Relaxed crystal structures

Li5TcO6 (C2/m), relaxed in r2SCAN:
{"group": "C2/m", "cell": {"a": 5.005, "b": 8.649, "c": 4.977, "beta": 109.92}, "sites": [["Tc", "2a", 0, 0, 0], ["Li", "4g", 0, 0.3331, 0], ["Li", "2d", 0, 0.5, 0.5], ["Li", "4h", 0, 0.1756, 0.5], ["O", "4i", 0.7713, 0, 0.228], ["O", "8j", 0.2312, 0.1536, 0.2341]]}

Li6Tc4O17 (R-3), relaxed in r2SCAN:
{"group": "R-3", "cell": {"a": 7.927, "c": 22.612}, "sites": [["Li", "18f", -0.0395, 0.7692, 0.0415], ["Tc", "6c", 0, 0, 0.1537], ["Tc", "6c", 0, 0, 0.3612], ["O", "3a", 0, 0, 0], ["O", "6c", 0, 0, 0.2288], ["O", "6c", 0, 0, 0.4349], ["O", "18f", 0.0006, 0.7977, 0.1264], ["O", "18f", 0.1681, 0.735, 0.0046]]}

Li5Tc3O13 (P63), relaxed in r2SCAN:
{"group": "P6_3", "cell": {"a": 11.41, "c": 5.16}, "sites": [["Li", "2a", 0, 0, 0.26], ["Li", "2b", "1/3", "2/3", 0.0995], ["Li", "6c", 0.5022, 0.2299, 0.0643], ["Tc", "6c", 0.6655, 0.7543, 0.0809], ["O", "2b", "1/3", "2/3", 0.445], ["O", "6c", 0.5396, 0.7767, -0.0541], ["O", "6c", 0.6474, 0.6073, -0.0394], ["O", "6c", 0.8264, 0.8859, 0.0094], ["O", "6c", 0.6442, 0.7383, 0.4077]]}

NaLi4Tc3O13 (P63), no spin, relaxed in r2SCAN:
{"group": "P6_3", "cell": {"a": 11.59, "c": 5.324}, "sites": [["Na", "2a", 0, 0, 0.26], ["Li", "2b", "1/3", "2/3", 0.1231], ["Li", "6c", 0.5063, 0.2315, 0.0838], ["Tc", "6c", 0.6527, 0.7436, 0.0986], ["O", "2b", "1/3", "2/3", 0.4577], ["O", "6c", 0.5275, 0.7615, -0.0391], ["O", "6c", 0.6337, 0.5942, 0.0086], ["O", "6c", 0.8081, 0.8698, 0.0077], ["O", "6c", 0.6394, 0.7445, 0.417]]}

Li5Tc3O13 (P21), relaxed in r2SCAN:
{"group": "P2_1", "cell": {"a": 11.423, "b": 5.036, "c": 11.616, "beta": 115.19}, "sites": [["Li", "2a", 0.0356, 0, 0.2843], ["Li", "2a", 0.1889, 0.5374, 0.3271], ["Li", "2a", 0.2374, 0.0171, 0.2136], ["Li", "2a", 0.2803, 0.0098, 0.4913], ["Li", "2a", 0.4102, 0.6708, 0.9231], ["Tc", "2a", 0.1237, 0.018, 0.8988], ["Tc", "2a", 0.2092, 0.5267, 0.6268], ["Tc", "2a", 0.4244, 0.5436, 0.2117], ["O", "2a", 0.0059, 0.3817, 0.2288], ["O", "2a", 0.0661, 0.4102, 0.6194], ["O", "2a", 0.1142, 0.9392, 0.0373], ["O", "2a", 0.1177, 0.3547, 0.8821], ["O", "2a", 0.1983, 0.8912, 0.3335], ["O", "2a", 0.1985, 0.8618, 0.6078], ["O", "2a", 0.2411, 0.3906, 0.5064], ["O", "2a", 0.2678, 0.9013, 0.906], ["O", "2a", 0.2857, 0.3985, 0.2058], ["O", "2a", 0.3325, 0.4508, 0.7726], ["O", "2a", 0.4006, 0.8777, 0.2036], ["O", "2a", 0.4519, 0.9628, 0.6466], ["O", "2a", 0.4576, 0.4415, 0.0851]]}

Li6Tc4O17 (P1), no spin, relaxed in r2SCAN:
{"group": "P1", "cell": {"a": 5.281, "b": 8.079, "c": 8.981, "alpha": 73.83, "beta": 94.63, "gamma": 69.56}, "sites": [["Li", "1a", 0.029, 0.794, 0.559], ["Li", "1a", 0.7901, 0.0181, 0.2341], ["Li", "1a", 0.2253, 0.1666, 0.0462], ["Li", "1a", 0.3005, 0.7594, 0.1746], ["Li", "1a", 0.5586, 0.2643, 0.4765], ["Li", "1a", 0.1501, 0.1448, 0.6569], ["Tc", "1a", 0.4556, 0.8849, 0.4223], ["Tc", "1a", 0.526, 0.4888, 0.9089], ["Tc", "1a", 0.7471, 0.0044, 0.8491], ["Tc", "1a", -0.0493, 0.4256, 0.3024], ["O", "1a", 0.7262, 0.6783, 0.5215], ["O", "1a", 0.4857, 0.932, 0.2114], ["O", "1a", 0.2702, 0.9553, 0.5681], ["O", "1a", 0.1677, 0.826, 0.3595], ["O", "1a", 0.6301, 0.0464, 0.4231], ["O", "1a", 0.3239, 0.5608, 0.7269], ["O", "1a", 0.8654, 0.4026, 0.8954], ["O", "1a", 0.4682, 0.308, 0.0372], ["O", "1a", 0.4571, 0.668, 0.9863], ["O", "1a", 0.9432, -0.0147, 1.0204], ["O", "1a", 0.4022, 0.0728, 0.8569], ["O", "1a", 0.7822, 0.172, 0.6923], ["O", "1a", 0.8607, 0.8013, 0.811], ["O", "1a", 0.1692, 0.346, 0.4839], ["O", "1a", 0.6147, 0.4777, 0.3269], ["O", "1a", -0.0005, 0.6073, 0.1792], ["O", "1a", 0.0327, 0.244, 0.2275]]}

Li8Tc6O25 (P1), relaxed in r2SCAN:
{"group": "P1", "cell": {"a": 5.275, "b": 7.885, "c": 12.927, "alpha": 86.97, "beta": 81.33, "gamma": 74.94}, "sites": [["Li", "1a", 0.7, 0.2, 0.1], ["Li", "1a", 0.1537, 0.2641, 0.2194], ["Li", "1a", 0.0489, 0.3272, 0.4876], ["Li", "1a", 0.8616, 0.7254, 0.5293], ["Li", "1a", 0.169, 0.9334, 0.1499], ["Li", "1a", 0.8706, 0.1164, 0.8897], ["Li", "1a", 1.0133, 0.5021, 0.8275], ["Li", "1a", 0.4393, 0.5438, 0.9429], ["Tc", "1a", 0.3269, 0.1421, 0.976], ["Tc", "1a", 0.2327, 0.9669, 0.645], ["Tc", "1a", 0.3675, 0.5838, 0.3217], ["Tc", "1a", 0.6786, 0.0876, 0.3691], ["Tc", "1a", 0.5736, 0.4502, 0.6967], ["Tc", "1a", 0.8493, 0.6291, 0.067], ["O", "1a", 0.5575, 0.9779, 0.9083], ["O", "1a", 0.0387, 0.0549, 1.0209], ["O", "1a", 0.5288, 0.3018, 0.9748], ["O", "1a", 0.137, 0.2761, 0.8844], ["O", "1a", 0.3819, 0.1083, 0.1163], ["O", "1a", 0.0849, 0.8678, 0.5656], ["O", "1a", 0.5576, 0.8503, 0.6371], ["O", "1a", 0.0867, 0.9637, 0.7719], ["O", "1a", 0.2147, 0.1783, 0.5995], ["O", "1a", 0.3215, 0.4623, 0.223], ["O", "1a", 0.6915, 0.5125, 0.3393], ["O", "1a", 0.1679, 0.5524, 0.4364], ["O", "1a", 0.3011, 0.7998, 0.2835], ["O", "1a", 0.7841, 0.1879, 0.4611], ["O", "1a", 0.3459, 0.1814, 0.3649], ["O", "1a", 0.8592, 0.115, 0.2481], ["O", "1a", 0.7238, 0.8715, 0.4027], ["O", "1a", 0.6544, 0.5424, 0.8026], ["O", "1a", 0.2388, 0.5278, 0.6963], ["O", "1a", 0.7518, 0.4962, 0.5806], ["O", "1a", 0.6488, 0.2311, 0.7159], ["O", "1a", 0.9071, 0.7645, 0.1529], ["O", "1a", 0.5233, 0.6886, 0.0477], ["O", "1a", 0.0532, 0.6313, 0.9488], ["O", "1a", 0.9138, 0.4168, 0.1145]]}

Li8Tc6O25 (P1), no spin, relaxed in r2SCAN:
{"group": "P1", "cell": {"a": 5.217, "b": 8.918, "c": 10.91, "alpha": 103.94, "beta": 76.05, "gamma": 94.7}, "sites": [["Li", "1a", 0.86, 0.22, 0.02], ["Li", "1a", 0.4123, 0.3143, 0.905], ["Li", "1a", 0.5384, 0.5782, 0.7488], ["Li", "1a", 0.1253, 0.6922, 0.6464], ["Li", "1a", 0.7849, 0.0399, 0.416], ["Li", "1a", 0.3504, 0.1752, 0.3389], ["Li", "1a", 0.4233, 0.3996, 0.1734], ["Li", "1a", 0.7046, 0.9679, 0.1327], ["Tc", "1a", 0.239, 0.0768, 0.0947], ["Tc", "1a", 0.9243, 0.5989, -0.0265], ["Tc", "1a", 0.6164, 0.9446, 0.723], ["Tc", "1a", 0.8268, 0.4306, 0.4088], ["Tc", "1a", 0.0547, 0.3027, 0.668], ["Tc", "1a", 0.2854, 0.786, 0.3488], ["O", "1a", 0.0403, 0.0725, 0.2476], ["O", "1a", 0.4204, 0.9091, 0.0416], ["O", "1a", 0.2059, 0.2739, 0.0628], ["O", "1a", 0.0102, 0.0164, -0.0047], ["O", "1a", 0.5369, 0.1808, 0.1537], ["O", "1a", 0.7344, 0.4378, 0.006], ["O", "1a", 0.251, 0.5474, 0.9216], ["O", "1a", 0.8347, 0.6546, 0.85], ["O", "1a", 0.8765, 0.7454, 0.1073], ["O", "1a", 0.4075, 0.7881, 0.7468], ["O", "1a", 0.9346, 0.8878, 0.685], ["O", "1a", 0.5648, 0.013, 0.5984], ["O", "1a", 0.5741, 0.0952, 0.8585], ["O", "1a", 0.6421, 0.2662, 0.4321], ["O", "1a", 0.1552, 0.3872, 0.3548], ["O", "1a", 0.729, 0.5012, 0.2972], ["O", "1a", 0.7936, 0.5645, 0.5551], ["O", "1a", 0.2402, 0.4673, 0.6473], ["O", "1a", 0.728, 0.3498, 0.7258], ["O", "1a", 0.1515, 0.2298, 0.7799], ["O", "1a", 0.089, 0.1691, 0.5229], ["O", "1a", 0.4911, 0.9452, 0.3213], ["O", "1a", 0.9645, 0.8387, 0.3898], ["O", "1a", 0.3431, 0.7195, 0.4735], ["O", "1a", 0.3296, 0.6386, 0.2141]]}

Li8Tc6O25 (P1), relaxed in r2SCAN:
{"group": "P1", "cell": {"a": 5.217, "b": 8.918, "c": 10.913, "alpha": 103.94, "beta": 76.07, "gamma": 94.7}, "sites": [["Li", "1a", 0.86, 0.22, 0.02], ["Li", "1a", 0.4122, 0.3143, 0.905], ["Li", "1a", 0.5384, 0.5782, 0.7487], ["Li", "1a", 0.1257, 0.6921, 0.6461], ["Li", "1a", 0.7851, 0.04, 0.416], ["Li", "1a", 0.3506, 0.1752, 0.3389], ["Li", "1a", 0.4234, 0.3996, 0.1733], ["Li", "1a", 0.7046, 0.9678, 0.1325], ["Tc", "1a", 0.239, 0.0768, 0.0946], ["Tc", "1a", 0.9243, 0.5988, -0.0266], ["Tc", "1a", 0.6166, 0.9445, 0.7228], ["Tc", "1a", 0.8271, 0.4306, 0.4086], ["Tc", "1a", 0.055, 0.3027, 0.6679], ["Tc", "1a", 0.2857, 0.786, 0.3486], ["O", "1a", 0.0405, 0.0725, 0.2476], ["O", "1a", 0.4204, 0.909, 0.0415], ["O", "1a", 0.206, 0.2739, 0.0628], ["O", "1a", 0.0101, 0.0164, -0.0046], ["O", "1a", 0.5369, 0.1808, 0.1536], ["O", "1a", 0.7344, 0.4377, 0.0059], ["O", "1a", 0.2509, 0.5473, 0.9215], ["O", "1a", 0.8346, 0.6546, 0.8499], ["O", "1a", 0.8766, 0.7453, 0.1072], ["O", "1a", 0.4077, 0.788, 0.7466], ["O", "1a", 0.9348, 0.8877, 0.6849], ["O", "1a", 0.565, 0.013, 0.5982], ["O", "1a", 0.5743, 0.0952, 0.8583], ["O", "1a", 0.6424, 0.2662, 0.432], ["O", "1a", 0.1554, 0.3872, 0.3547], ["O", "1a", 0.7291, 0.5012, 0.297], ["O", "1a", 0.7939, 0.5646, 0.5549], ["O", "1a", 0.2405, 0.4674, 0.6472], ["O", "1a", 0.7284, 0.3499, 0.7256], ["O", "1a", 0.1518, 0.2298, 0.7797], ["O", "1a", 0.0893, 0.1691, 0.5228], ["O", "1a", 0.4913, 0.9452, 0.3212], ["O", "1a", 0.9647, 0.8387, 0.3897], ["O", "1a", 0.3435, 0.7195, 0.4733], ["O", "1a", 0.3297, 0.6386, 0.2139]]}

LiTcO4 (P2/c), no spin, relaxed in r2SCAN:
{"group": "P2/c", "cell": {"a": 4.71, "b": 5.96, "c": 4.697, "beta": 89.55}, "sites": [["Li", "2f", 0.5, 0.7015, 0.25], ["Tc", "2e", 0, 0.1909, 0.25], ["O", "4g", 0.215, 0.1008, 0.9497], ["O", "4g", 0.2414, 0.3632, 0.4089]]}

LiAsO3 (R3c), no spin, relaxed in r2SCAN:
{"group": "R3c", "cell": {"a": 4.844, "c": 12.559}, "sites": [["Li", "6a", 0, 0, 0.285], ["As", "6a", 0, 0, 0.0002], ["O", "18b", 0.0519, 0.3436, 0.0732]]}

Li8Tc6O25 (P1), relaxed in r2SCAN:
{"group": "P1", "cell": {"a": 5.136, "b": 8.058, "c": 12.359, "alpha": 87.55, "beta": 83.07, "gamma": 70.4}, "sites": [["Li", "1a", 0.7, 0.2, 0.1], ["Li", "1a", 0.1448, 0.2925, 0.2196], ["Li", "1a", 0.0054, 0.3664, 0.4763], ["Li", "1a", 0.9518, 0.732, 0.5457], ["Li", "1a", 0.1987, 0.9441, 0.1438], ["Li", "1a", 0.8394, 0.1743, 0.8744], ["Li", "1a", 0.8403, 0.8035, 0.7946], ["Li", "1a", 0.2847, 0.8381, 0.9183], ["Tc", "1a", 0.3179, 0.1707, 0.9653], ["Tc", "1a", 0.2797, 1.0039, 0.6449], ["Tc", "1a", 0.4342, 0.5777, 0.3253], ["Tc", "1a", 0.6869, 0.0899, 0.3729], ["Tc", "1a", 0.5314, 0.5222, 0.7052], ["Tc", "1a", 0.8508, 0.6601, 0.0553], ["O", "1a", 0.5579, 0.9977, 0.8871], ["O", "1a", 0.048, 0.059, 1.0057], ["O", "1a", 0.5128, 0.3127, 0.9741], ["O", "1a", 0.0934, 0.3047, 0.8784], ["O", "1a", 0.3753, 0.1235, 0.1138], ["O", "1a", 0.1981, 0.8951, 0.5465], ["O", "1a", 0.633, 0.9136, 0.6523], ["O", "1a", 0.1001, 0.973, 0.7681], ["O", "1a", 0.1961, 0.2201, 0.6092], ["O", "1a", 0.3759, 0.46, 0.2245], ["O", "1a", 0.7829, 0.4916, 0.3414], ["O", "1a", 0.236, 0.5534, 0.4444], ["O", "1a", 0.3523, 0.7927, 0.2869], ["O", "1a", 0.7684, 0.1998, 0.4709], ["O", "1a", 0.3338, 0.1799, 0.3657], ["O", "1a", 0.8651, 0.118, 0.249], ["O", "1a", 0.77, 0.8743, 0.4106], ["O", "1a", 0.5888, 0.6431, 0.8055], ["O", "1a", 0.1831, 0.6057, 0.6885], ["O", "1a", 0.725, 0.5474, 0.5852], ["O", "1a", 0.6274, 0.3056, 0.7387], ["O", "1a", 0.9231, 0.7759, 0.1518], ["O", "1a", 0.4989, 0.7372, 0.047], ["O", "1a", 0.0283, 0.6885, 0.932], ["O", "1a", 0.9396, 0.4428, 0.0954]]}

Li8Tc6O25 (P1), relaxed in r2SCAN:
{"group": "P1", "cell": {"a": 5.155, "b": 8.188, "c": 12.37, "alpha": 88.78, "beta": 82.25, "gamma": 69.42}, "sites": [["Li", "1a", 0.7, 0.2, 0.1], ["Li", "1a", 0.1287, 0.251, 0.1995], ["Li", "1a", 0.0233, 0.3155, 0.4593], ["Li", "1a", 0.962, 0.6912, 0.5334], ["Li", "1a", 0.481, 0.8585, 0.1435], ["Li", "1a", 0.8107, 0.1432, 0.8425], ["Li", "1a", 0.7539, 0.8028, 0.7942], ["Li", "1a", 0.7575, 0.4654, 0.9497], ["Tc", "1a", 0.2911, 0.1973, 0.9666], ["Tc", "1a", 0.2687, 0.9628, 0.6268], ["Tc", "1a", 0.4561, 0.5267, 0.304], ["Tc", "1a", 0.7, 0.0487, 0.3611], ["Tc", "1a", 0.5495, 0.484, 0.6849], ["Tc", "1a", 0.0803, 0.7697, 0.0117], ["O", "1a", 0.5157, 1.0086, 0.8883], ["O", "1a", -0.029, 0.3179, 0.0639], ["O", "1a", 0.495, 0.3283, 0.9538], ["O", "1a", 0.0642, 0.2654, 0.8652], ["O", "1a", 0.4102, 0.0845, 0.0944], ["O", "1a", 0.2033, 0.8528, 0.525], ["O", "1a", 0.6177, 0.8653, 0.6443], ["O", "1a", 0.0609, 0.9489, 0.7451], ["O", "1a", 0.2049, 0.1734, 0.5898], ["O", "1a", 0.3948, 0.4109, 0.2028], ["O", "1a", 0.805, 0.4359, 0.3182], ["O", "1a", 0.255, 0.5092, 0.4233], ["O", "1a", 0.3752, 0.7403, 0.2702], ["O", "1a", 0.7723, 0.1631, 0.459], ["O", "1a", 0.3473, 0.1375, 0.3502], ["O", "1a", 0.8824, 0.0699, 0.2374], ["O", "1a", 0.7831, 0.8361, 0.3975], ["O", "1a", 0.6144, 0.5892, 0.7915], ["O", "1a", 0.2051, 0.5781, 0.6669], ["O", "1a", 0.7548, 0.504, 0.5662], ["O", "1a", 0.6218, 0.2703, 0.7136], ["O", "1a", 0.0081, 0.6663, 0.9071], ["O", "1a", 0.4292, 0.6907, 0.0279], ["O", "1a", 0.8884, 0.743, 0.1296], ["O", "1a", -0.0108, 0.9892, -0.0111]]}
